Relaxed structures from a DFT study of Ge on C's site at the coherent twin boundary on (111) in SiC (F-43m)

They can include metastable forms and reference structures, such as a clean host or a free molecule. Learned potentials proposed many of the starting structures, and made any amorphous part.

A guest at one site (C167GeSi168), relaxed in r2SCAN:
336
Lattice="9.2414 -5.3355 0 0 10.671 0 0 0 35.2273" pbc="T T T"
C 4.621 -2.666 1.864
C 7.702 -2.666 1.865
C 0.002 0.001 1.865
C 3.082 0.001 1.865
C 6.162 0.002 1.864
C 1.542 2.669 1.865
C 4.623 2.669 1.865
C 7.704 2.669 1.864
C 0.001 5.335 1.864
C 3.083 5.335 1.864
C 6.163 5.337 1.865
C 1.542 8.004 1.865
Si 6.161 -3.555 2.49
Si 1.542 -0.888 2.491
Si 4.623 -0.888 2.491
Si 7.701 -0.887 2.49
Si 0.002 1.78 2.491
Si 3.083 1.78 2.491
Si 6.164 1.781 2.49
Si 1.542 4.447 2.491
Si 4.624 4.448 2.49
Si 7.703 4.447 2.491
Si 0.002 7.113 2.49
Si 3.082 7.113 2.49
C 6.159 -3.553 4.375
C 1.542 -0.89 4.376
C 4.622 -0.888 4.377
C 7.699 -0.886 4.375
C 0.001 1.78 4.376
C 3.084 1.78 4.376
C 6.166 1.782 4.375
C 1.542 4.447 4.377
C 4.627 4.449 4.375
C 7.703 4.448 4.377
C 0.002 7.111 4.375
C 3.082 7.111 4.375
Si 7.698 -4.442 4.997
Si 6.161 -1.777 5.006
Si 9.238 -1.774 4.997
Si 1.542 0.89 5
Si 4.628 0.894 4.997
Si 7.703 0.89 5.005
Si 3.088 3.561 4.997
Si 6.164 3.559 5.006
Si 1.542 6.224 5.006
Si 4.623 6.226 5.005
Si 0.002 8.887 4.997
Si 3.082 8.887 4.997
C 7.691 -4.44 6.877
C 6.162 -1.777 6.894
C 9.233 -1.77 6.877
C 1.542 0.89 6.89
C 4.634 0.895 6.877
C 7.703 0.89 6.893
C 3.092 3.566 6.877
C 6.164 3.559 6.894
C 1.542 6.225 6.894
C 4.623 6.226 6.894
C 0 8.881 6.877
C 3.084 8.881 6.877
Si 4.624 -2.669 7.527
Si 7.702 -2.666 7.524
Si 3.109 -0.014 7.485
Si 6.166 0.001 7.527
Si 1.542 2.699 7.485
Si 4.623 2.669 7.523
Si 7.701 2.666 7.527
Si 0 5.339 7.527
Si 3.084 5.339 7.527
Si 6.16 5.336 7.527
Si 9.217 5.321 7.485
Si 1.542 8.003 7.524
C 4.624 -2.67 9.423
C 7.702 -2.667 9.423
C 3.122 -0.022 9.357
C 6.166 0 9.423
C 1.542 2.715 9.357
C 4.623 2.669 9.422
C 7.7 2.665 9.423
C 0 5.339 9.423
C 3.083 5.339 9.423
C 6.159 5.336 9.423
C 9.203 5.313 9.357
C 1.542 8.003 9.423
Si 1.542 0.89 9.769
Si 7.696 -4.443 10.05
Si 6.16 -1.777 10.055
Si 9.237 -1.774 10.05
Si 4.629 0.892 10.05
Si 7.702 0.89 10.055
Si 3.087 3.562 10.05
Si 6.164 3.559 10.055
Si 1.541 6.223 10.055
Si 4.622 6.225 10.055
Si 0 8.886 10.05
Si 3.083 8.886 10.05
C 6.154 -1.774 11.947
C 9.201 -1.714 11.948
Ge 1.541 0.889 11.939
C 4.698 0.893 11.948
C 7.702 0.889 11.945
C 9.207 3.489 11.948
C 3.123 3.622 11.948
C 6.169 3.561 11.947
C 1.541 6.216 11.947
C 4.621 6.225 11.945
C 7.625 6.229 11.948
C 3.116 8.825 11.948
Si 4.62 -0.889 12.582
Si 7.673 -0.858 12.58
Si 9.229 1.738 12.58
Si 6.202 1.788 12.58
Si 1.541 4.445 12.582
Si 7.702 4.447 12.582
Si 4.65 4.477 12.58
Si 3.093 7.074 12.58
Si 6.12 7.123 12.58
Si 9.02 -3.429 12.674
Si 3.303 1.907 12.674
Si 1.54 9.526 12.674
C 6.151 -3.55 14.476
C 9.198 -3.533 14.54
C 4.617 -0.888 14.471
C 7.69 -0.885 14.476
C 3.123 1.803 14.54
C 6.17 1.786 14.476
C 1.54 4.442 14.471
C 7.705 4.448 14.471
C 4.632 4.45 14.476
C 0.002 7.102 14.476
C 3.078 7.102 14.476
C 1.54 9.732 14.54
Si 7.672 -2.652 15.145
Si 3.084 -0.003 15.111
Si 6.156 0.007 15.105
Si 9.237 -0.008 15.105
Si 1.54 2.672 15.111
Si 4.649 2.684 15.144
Si 7.709 2.668 15.105
Si 3.084 5.327 15.105
Si 6.165 5.342 15.105
Si 9.237 5.333 15.111
Si 1.54 7.97 15.145
Si 4.612 8.003 15.105
C 7.684 -2.659 17.019
C 3.08 -0.001 16.999
C 6.156 0.002 16.994
C 9.24 -0.006 16.994
C 1.539 2.668 16.999
C 4.636 2.676 17.019
C 7.705 2.669 16.994
C 3.081 5.33 16.994
C 6.164 5.338 16.994
C 9.24 5.334 16.999
C 1.539 7.984 17.02
C 4.615 8.004 16.994
Si 7.699 -4.444 17.628
Si 6.149 -1.773 17.633
Si 9.238 -1.78 17.628
Si 1.539 0.888 17.623
Si 4.621 0.891 17.627
Si 7.7 0.888 17.62
Si 3.083 3.555 17.627
Si 6.171 3.562 17.633
Si 1.539 6.212 17.633
Si 4.62 6.224 17.62
Si 0.001 8.889 17.628
Si 3.077 8.889 17.628
C 6.154 -1.776 19.515
C 9.24 -1.78 19.512
C 1.539 0.888 19.51
C 4.62 0.889 19.512
C 7.7 0.888 19.507
C 3.08 3.556 19.512
C 6.165 3.559 19.515
C 1.539 6.217 19.515
C 4.619 6.224 19.507
C 7.7 6.224 19.512
C -0.001 8.891 19.512
C 3.079 8.891 19.512
Si 9.24 -3.558 20.137
Si 4.617 -0.889 20.141
Si 7.698 -0.89 20.136
Si 3.079 1.777 20.137
Si 6.161 1.778 20.136
Si 9.24 1.776 20.136
Si 1.539 4.442 20.141
Si 4.621 4.446 20.136
Si 7.703 4.447 20.141
Si 3.079 7.111 20.136
Si 6.158 7.114 20.136
Si 1.539 9.781 20.137
C 9.24 -3.558 22.022
C 4.618 -0.89 22.025
C 7.699 -0.89 22.021
C 3.079 1.777 22.022
C 6.16 1.778 22.021
C 9.24 1.777 22.021
C 1.539 4.444 22.025
C 4.62 4.446 22.021
C 7.701 4.446 22.025
C 3.079 7.112 22.021
C 6.159 7.113 22.021
C 1.539 9.781 22.022
Si 7.7 -2.669 22.647
Si 3.079 -0.001 22.649
Si 6.159 -0.001 22.648
Si 9.24 -0.002 22.648
Si 1.539 2.666 22.649
Si 4.62 2.667 22.647
Si 7.7 2.667 22.648
Si 3.079 5.334 22.648
Si 6.16 5.335 22.648
Si 1.539 8.002 22.647
Si 4.619 8.002 22.648
Si -0.001 10.67 22.649
C 7.7 -2.669 24.531
C 3.079 -0.001 24.533
C 6.16 -0.001 24.532
C 9.24 -0.001 24.532
C 1.539 2.666 24.533
C 4.62 2.667 24.531
C 7.7 2.667 24.532
C 3.079 5.335 24.532
C 6.16 5.335 24.532
C 1.539 8.002 24.531
C 4.619 8.002 24.532
C -0.001 10.67 24.533
Si 6.16 -1.779 25.162
Si 9.24 -1.779 25.162
Si 1.539 0.888 25.163
Si 4.62 0.888 25.162
Si 7.7 0.888 25.162
Si 3.079 3.556 25.162
Si 6.16 3.556 25.162
Si 9.24 3.556 25.162
Si 1.539 6.224 25.162
Si 4.62 6.224 25.162
Si 7.7 6.224 25.162
Si 3.079 8.892 25.162
C 7.701 -4.447 27.052
C 3.08 -1.779 27.052
C 6.16 -1.779 27.052
C 1.54 0.889 27.053
C 4.62 0.889 27.052
C 7.701 0.889 27.052
C -0.001 3.556 27.052
C 3.08 3.556 27.052
C 6.16 3.557 27.052
C 1.54 6.224 27.052
C 4.62 6.224 27.052
C -0.001 8.892 27.052
Si 4.62 -2.668 27.676
Si 7.701 -2.668 27.676
Si 0 0 27.676
Si 3.08 0 27.676
Si 6.161 0 27.676
Si 1.54 2.667 27.676
Si 4.62 2.667 27.676
Si 7.701 2.667 27.676
Si 0 5.335 27.676
Si 3.08 5.335 27.676
Si 6.161 5.335 27.676
Si 1.54 8.003 27.676
C 4.621 -2.668 29.56
C 7.701 -2.668 29.56
C 0 0 29.56
C 3.081 0 29.56
C 6.161 0 29.56
C 1.54 2.668 29.56
C 4.621 2.668 29.56
C 7.701 2.668 29.56
C 0 5.335 29.56
C 3.081 5.335 29.56
C 6.161 5.335 29.56
C 1.54 8.003 29.56
Si 6.161 -3.557 30.186
Si 1.54 -0.889 30.186
Si 4.621 -0.889 30.187
Si 7.701 -0.889 30.186
Si 0 1.778 30.186
Si 3.081 1.778 30.186
Si 6.161 1.778 30.186
Si 1.54 4.446 30.187
Si 4.621 4.446 30.186
Si 7.701 4.446 30.187
Si 0 7.114 30.186
Si 3.081 7.114 30.186
C 6.162 -3.557 32.071
C 1.541 -0.889 32.071
C 4.621 -0.889 32.071
C 7.702 -0.889 32.071
C 0.001 1.779 32.071
C 3.081 1.779 32.071
C 6.162 1.779 32.071
C 1.541 4.447 32.071
C 4.621 4.447 32.071
C 7.702 4.447 32.071
C 0.001 7.114 32.071
C 3.081 7.114 32.071
Si 7.702 -4.446 32.697
Si 3.081 -1.778 32.697
Si 6.162 -1.778 32.697
Si 1.541 0.89 32.697
Si 4.621 0.89 32.697
Si 7.702 0.89 32.697
Si 0.001 3.557 32.697
Si 3.081 3.557 32.697
Si 6.162 3.557 32.697
Si 1.541 6.225 32.697
Si 4.621 6.225 32.697
Si 0.001 8.893 32.697
C 7.703 -4.445 34.582
C 3.081 -1.778 34.582
C 6.162 -1.778 34.582
C 1.541 0.89 34.582
C 4.622 0.89 34.582
C 7.702 0.89 34.582
C 0.001 3.557 34.582
C 3.082 3.557 34.582
C 6.162 3.558 34.582
C 1.542 6.225 34.582
C 4.622 6.226 34.582
C 0.002 8.893 34.582
Si 4.622 -2.667 35.207
Si 7.702 -2.667 35.208
Si 0.001 0.001 35.208
Si 3.082 0.001 35.208
Si 6.162 0.001 35.207
Si 1.542 2.669 35.208
Si 4.622 2.669 35.208
Si 7.703 2.669 35.207
Si 0.001 5.336 35.207
Si 3.082 5.336 35.207
Si 6.163 5.337 35.207
Si 1.542 8.004 35.208

A guest at one site (C167GeSi168), relaxed in r2SCAN:
336
Lattice="9.2414 -5.3355 0 0 10.671 0 0 0 35.2273" pbc="T T T"
C 3.082 -0.048 1.8
C 1.501 2.691 1.8
C 4.663 2.69 1.8
C 7.699 -2.666 1.867
C 0.002 -0.001 1.87
C 6.162 -0.001 1.87
C 9.238 0.001 1.867
C 7.706 2.67 1.867
C 3.082 5.334 1.87
C 6.167 5.336 1.867
C 1.542 7.998 1.867
C 4.621 7.998 1.867
Si 3.082 1.778 2.221
Si 6.162 -3.558 2.499
Si 9.235 -3.559 2.496
Si 4.627 -0.896 2.496
Si 7.703 -0.891 2.503
Si 6.17 1.776 2.496
Si 7.702 4.445 2.503
Si 1.539 4.453 2.496
Si 4.624 4.453 2.496
Si 0.001 7.113 2.499
Si 3.082 7.114 2.503
Si 1.537 9.776 2.496
C 6.162 -3.558 4.391
C 9.165 -3.56 4.395
C 4.663 -0.955 4.395
C 7.709 -0.894 4.395
Ge 3.081 1.778 4.388
C 6.239 1.775 4.395
C 7.695 4.442 4.395
C 1.505 4.514 4.395
C 4.658 4.514 4.395
C 0.001 7.113 4.391
C 3.081 7.122 4.395
C 1.5 9.716 4.395
Si 3.081 -1.779 5.03
Si 6.19 -1.81 5.026
Si 7.743 0.88 5.026
Si 9.214 3.525 5.026
Si 0.001 3.556 5.03
Si 6.162 3.556 5.03
Si 7.661 6.215 5.026
Si 1.528 6.264 5.026
Si 4.635 6.264 5.026
Si 1.318 0.76 5.119
Si 4.844 0.76 5.119
Si 3.081 3.814 5.119
C 3.081 -1.775 6.919
C 6.172 -1.783 6.922
C 7.711 0.882 6.922
C 0.003 3.555 6.919
C 6.158 3.555 6.919
C 9.231 3.552 6.922
C 1.542 6.236 6.922
C 4.619 6.236 6.922
C 7.692 6.217 6.922
C 1.498 0.865 6.984
C 4.663 0.865 6.984
C 3.081 3.606 6.984
Si 4.626 -2.661 7.556
Si 7.705 -2.676 7.557
Si 3.081 -0.005 7.56
Si 6.19 -0.017 7.594
Si 1.536 2.67 7.56
Si 4.625 2.67 7.56
Si 7.698 2.66 7.556
Si 0.009 5.336 7.557
Si 6.152 5.336 7.557
Si 9.213 5.319 7.594
Si 3.081 5.368 7.594
Si 1.535 8.01 7.557
C 4.623 -2.662 9.451
C 7.704 -2.672 9.451
C 3.08 0.001 9.452
C 6.176 -0.009 9.474
C 1.54 2.668 9.452
C 4.62 2.668 9.452
C 7.698 2.663 9.451
C 0.005 5.336 9.451
C 6.155 5.336 9.451
C 9.225 5.327 9.474
C 3.08 5.354 9.474
C 1.537 8.009 9.451
Si 3.08 -1.776 10.077
Si 6.166 -1.783 10.085
Si 1.536 0.888 10.077
Si 4.624 0.888 10.077
Si 7.708 0.887 10.085
Si 0.001 3.556 10.077
Si 3.08 3.562 10.077
Si 6.159 3.556 10.077
Si 9.235 3.552 10.085
Si 1.538 6.233 10.085
Si 4.622 6.233 10.085
Si 7.693 6.223 10.085
C 7.697 -4.445 11.968
C 3.079 -1.778 11.962
C 6.161 -1.781 11.968
C 9.24 -1.778 11.962
C 1.538 0.89 11.962
C 4.62 0.89 11.962
C 7.703 0.891 11.968
C 3.079 3.559 11.962
C 6.16 3.558 11.962
C 9.239 3.555 11.968
C 1.537 6.228 11.968
C 4.622 6.228 11.968
Si 6.16 -3.556 12.597
Si 9.24 -3.556 12.59
Si 1.539 -0.889 12.59
Si 4.62 -0.889 12.59
Si 7.701 -0.889 12.592
Si 3.079 1.779 12.588
Si 6.16 1.779 12.59
Si 9.24 1.779 12.597
Si 1.539 4.448 12.59
Si 4.62 4.448 12.59
Si 7.699 4.447 12.592
Si 3.079 7.116 12.592
C 6.159 -3.556 14.48
C 9.24 -3.556 14.475
C 1.539 -0.888 14.475
C 4.619 -0.888 14.475
C 7.7 -0.888 14.476
C 3.079 1.78 14.474
C 6.159 1.78 14.475
C 9.24 1.78 14.48
C 1.539 4.448 14.475
C 4.619 4.448 14.475
C 7.699 4.447 14.476
C 3.079 7.116 14.476
Si 9.24 -5.334 15.101
Si 4.619 -2.666 15.103
Si 7.7 -2.666 15.103
Si 3.079 0.002 15.1
Si 6.159 0.001 15.101
Si 9.24 0.001 15.103
Si 1.539 2.669 15.101
Si 4.619 2.669 15.1
Si 7.699 2.669 15.103
Si 3.079 5.337 15.101
Si 6.159 5.337 15.103
Si 1.539 8.005 15.103
C 9.24 -5.334 16.986
C 4.619 -2.666 16.987
C 7.7 -2.666 16.987
C 3.079 0.002 16.986
C 6.159 0.002 16.986
C 9.24 0.001 16.987
C 1.539 2.669 16.986
C 4.619 2.669 16.986
C 7.699 2.669 16.987
C 3.079 5.337 16.986
C 6.159 5.337 16.987
C 1.539 8.005 16.987
Si 7.699 -4.445 17.612
Si 3.079 -1.777 17.613
Si 6.159 -1.777 17.612
Si 9.24 -1.777 17.613
Si 1.538 0.891 17.612
Si 4.619 0.891 17.612
Si 7.699 0.891 17.612
Si 3.079 3.559 17.612
Si 6.159 3.558 17.613
Si 9.239 3.559 17.612
Si 1.539 6.226 17.612
Si 4.619 6.226 17.612
C 7.699 -4.445 19.497
C 3.079 -1.777 19.497
C 6.159 -1.777 19.497
C 9.24 -1.777 19.497
C 1.538 0.891 19.497
C 4.619 0.891 19.497
C 7.699 0.891 19.497
C 3.079 3.559 19.497
C 6.159 3.558 19.497
C 9.24 3.559 19.497
C 1.539 6.226 19.497
C 4.619 6.226 19.497
Si 6.159 -3.555 20.123
Si 9.24 -3.556 20.123
Si 1.538 -0.888 20.123
Si 4.619 -0.888 20.123
Si 7.7 -0.888 20.123
Si 3.079 1.78 20.122
Si 6.159 1.78 20.123
Si 9.24 1.78 20.123
Si 1.539 4.448 20.123
Si 4.619 4.448 20.123
Si 7.699 4.448 20.123
Si 3.079 7.116 20.123
C 6.16 -3.556 22.008
C 9.24 -3.556 22.008
C 1.539 -0.888 22.008
C 4.619 -0.888 22.008
C 7.7 -0.888 22.008
C 3.079 1.78 22.007
C 6.16 1.78 22.008
C 9.24 1.78 22.008
C 1.539 4.448 22.008
C 4.619 4.448 22.008
C 7.7 4.448 22.008
C 3.079 7.116 22.008
Si 9.24 -5.334 22.633
Si 4.619 -2.666 22.633
Si 7.7 -2.666 22.633
Si 3.079 0.001 22.633
Si 6.16 0.001 22.633
Si 9.24 0.001 22.633
Si 1.539 2.669 22.633
Si 4.619 2.669 22.633
Si 7.7 2.669 22.633
Si 3.079 5.337 22.633
Si 6.16 5.337 22.633
Si 1.539 8.005 22.633
C 4.62 -2.667 24.517
C 7.7 -2.667 24.517
C -0.001 0.001 24.517
C 3.08 0.001 24.517
C 6.16 0.001 24.517
C 1.539 2.669 24.517
C 4.62 2.669 24.517
C 7.7 2.669 24.517
C -0.001 5.337 24.517
C 3.08 5.337 24.517
C 6.16 5.337 24.517
C 1.539 8.004 24.517
Si 7.7 -4.445 25.148
Si 3.08 -1.778 25.148
Si 6.16 -1.778 25.148
Si 1.54 0.89 25.147
Si 4.62 0.89 25.147
Si 7.7 0.89 25.148
Si -0.001 3.558 25.148
Si 3.08 3.558 25.147
Si 6.16 3.558 25.148
Si 1.539 6.226 25.148
Si 4.62 6.226 25.148
Si -0.001 8.894 25.148
C 7.701 -4.445 27.037
C 3.08 -1.778 27.038
C 6.161 -1.778 27.037
C 1.541 0.89 27.037
C 4.62 0.89 27.037
C 7.701 0.89 27.037
C 0 3.558 27.038
C 3.08 3.557 27.037
C 6.161 3.558 27.038
C 1.54 6.225 27.037
C 4.621 6.225 27.037
C 0 8.893 27.037
Si 4.621 -2.668 27.662
Si 7.701 -2.667 27.662
Si 0.001 0.001 27.66
Si 3.081 0 27.661
Si 6.16 0.001 27.66
Si 1.54 2.668 27.661
Si 4.621 2.668 27.661
Si 7.702 2.668 27.662
Si 0 5.336 27.662
Si 3.081 5.335 27.66
Si 6.161 5.336 27.662
Si 1.54 8.003 27.662
C 4.621 -2.669 29.547
C 7.701 -2.667 29.547
C 0.002 0.001 29.544
C 3.081 0 29.545
C 6.16 0.001 29.543
C 1.541 2.668 29.545
C 4.622 2.668 29.545
C 7.703 2.669 29.547
C 0 5.336 29.547
C 3.081 5.334 29.544
C 6.163 5.336 29.547
C 1.541 8.002 29.547
Si 6.162 -3.557 30.175
Si 1.541 -0.89 30.171
Si 4.622 -0.89 30.171
Si 7.699 -0.887 30.171
Si 0 1.779 30.171
Si 3.081 1.779 30.171
Si 6.162 1.779 30.171
Si 1.54 4.447 30.171
Si 4.622 4.447 30.171
Si 7.705 4.448 30.171
Si 0.001 7.114 30.175
Si 3.081 7.11 30.171
C 6.162 -3.557 32.062
C 4.621 -0.892 32.056
C 7.696 -0.886 32.054
C 0 1.78 32.056
C 3.082 1.778 32.056
C 6.163 1.78 32.056
C 1.539 4.446 32.056
C 4.624 4.446 32.056
C 7.709 4.45 32.054
C 0.001 7.114 32.062
C 3.082 7.106 32.054
C 1.542 9.779 32.056
Si 7.704 -4.445 32.688
Si 6.16 -1.778 32.688
Si 9.234 -1.774 32.674
Si 1.54 0.888 32.679
Si 4.624 0.888 32.679
Si 7.701 0.89 32.688
Si 3.082 3.559 32.679
Si 6.171 3.562 32.674
Si 1.541 6.222 32.688
Si 4.622 6.222 32.688
Si 0.003 8.893 32.688
Si 3.082 8.882 32.674
C 7.705 -4.444 34.577
C 6.158 -1.778 34.577
C 9.225 -1.769 34.551
C 1.54 0.888 34.564
C 4.624 0.888 34.563
C 7.7 0.892 34.577
C 3.082 3.558 34.564
C 6.181 3.567 34.551
C 1.54 6.22 34.577
C 4.623 6.22 34.577
C 0.005 8.893 34.577
C 3.082 8.871 34.551
Si 7.699 -2.665 35.203
Si 0.003 0 35.205
Si 3.082 -0.03 35.161
Si 6.16 0 35.205
Si 9.238 0.001 35.203
Si 1.516 2.682 35.161
Si 4.647 2.682 35.161
Si 7.706 2.671 35.203
Si 3.082 5.333 35.205
Si 6.167 5.336 35.203
Si 1.543 7.998 35.203
Si 4.621 7.998 35.203
